Relaxed structures: Fm-3m Na2S(110) on P42/mnm SnO2(100)

1 cell of Na2S(110) on 2 of SnO2(100), with [1-10] along [010]; the film is strained by +3.8% and −1.0% in the plane and −0.8% along its normal. The learned potential PET-MAD placed the film on the substrate, for up to three pairs of terminations. DFT then relaxed up to 6 Å on each side of the interface, with the rest of the substrate held and the rest of the film rigid, and the same atoms of each slab alone.

The interface (16 Na, 32 O, 8 S and 16 Sn atoms), relaxed in r2SCAN+rVV10:
72
Lattice="0 4.7519 0 -6.4097 0 0 0 0 50.4" pbc="T T F"
O -3.206 1.725 7.072
O -0.001 1.725 7.072
Sn -4.808 2.321 8.106
Sn -1.603 2.321 8.106
O -3.205 3.425 8.965
O 0 3.425 8.965
O -4.809 0.973 9.623
O -1.604 0.973 9.623
Sn -3.206 0.005 10.508
Sn -0.001 0.005 10.508
O -4.809 3.822 11.416
O -1.604 3.822 11.416
O -3.205 1.451 11.967
O 0 1.451 11.967
Sn -4.807 2.376 12.88
Sn -1.602 2.376 12.88
O -3.205 3.3 13.803
O 0 3.3 13.803
O -4.807 0.923 14.332
O -1.602 0.923 14.332
Sn -3.205 0 15.256
Sn 0 0 15.256
O -4.807 3.828 16.18
O -1.602 3.828 16.18
O -3.205 1.452 16.708
O 0 1.452 16.708
Sn -4.807 2.376 17.632
Sn -1.602 2.376 17.632
O -3.205 3.3 18.555
O 0 3.3 18.555
O -4.807 0.923 19.084
O -1.602 0.923 19.084
Sn -3.205 0 20.008
Sn 0 0 20.008
O -4.817 3.802 20.89
O -1.593 3.803 20.89
O -3.205 1.393 21.527
O 0 1.426 21.496
Sn -4.831 2.394 22.381
Sn -1.579 2.395 22.381
O -3.205 3.392 23.111
O 0 3.415 23.274
O -4.821 1.102 23.985
O -1.589 1.102 23.985
Sn -3.205 4.703 24.588
Sn 0 4.739 24.919
O -4.7 3.841 25.581
O -1.71 3.839 25.58
S -0.003 0.871 27.504
Na -4.857 3.123 27.584
Na -1.559 3.124 27.584
Na -4.78 0.763 29.773
Na -1.637 0.763 29.773
S -3.208 3.141 29.81
S -0.003 0.762 32.057
Na -4.83 3.139 32.057
Na -1.588 3.139 32.056
Na -4.793 0.763 34.329
Na -1.625 0.763 34.33
S -3.208 3.139 34.329
S -0.003 0.762 36.601
Na -4.83 3.139 36.602
Na -1.588 3.139 36.601
Na -4.793 0.763 38.874
Na -1.625 0.763 38.875
S -3.208 3.139 38.874
Na -4.825 3.139 41.128
Na -1.598 3.139 41.131
S -0.005 0.764 41.198
Na -4.666 0.764 43.347
Na -1.757 0.764 43.349
S -3.212 3.14 43.348

The strained slab of Fm-3m Na2S(110) alone (16 Na and 8 S atoms), relaxed in r2SCAN+rVV10:
24
Lattice="0 4.7519 0 -6.4097 0 0 0 0 28.8" pbc="T T F"
S -0.007 0.77 6.518
Na -4.96 3.146 6.516
Na -1.461 3.147 6.518
Na -4.802 0.768 8.735
Na -1.62 0.769 8.737
S -3.209 3.146 8.669
S -0.003 0.768 10.991
Na -4.829 3.145 10.992
Na -1.588 3.145 10.991
Na -4.792 0.769 13.264
Na -1.624 0.769 13.264
S -3.207 3.144 13.264
S -0.003 0.768 15.536
Na -4.829 3.145 15.537
Na -1.588 3.145 15.536
Na -4.792 0.769 17.808
Na -1.624 0.769 17.809
S -3.207 3.144 17.808
S -0.004 0.77 20.133
Na -4.824 3.145 20.062
Na -1.597 3.144 20.065
Na -4.665 0.77 22.282
Na -1.756 0.77 22.284
S -3.211 3.146 22.283
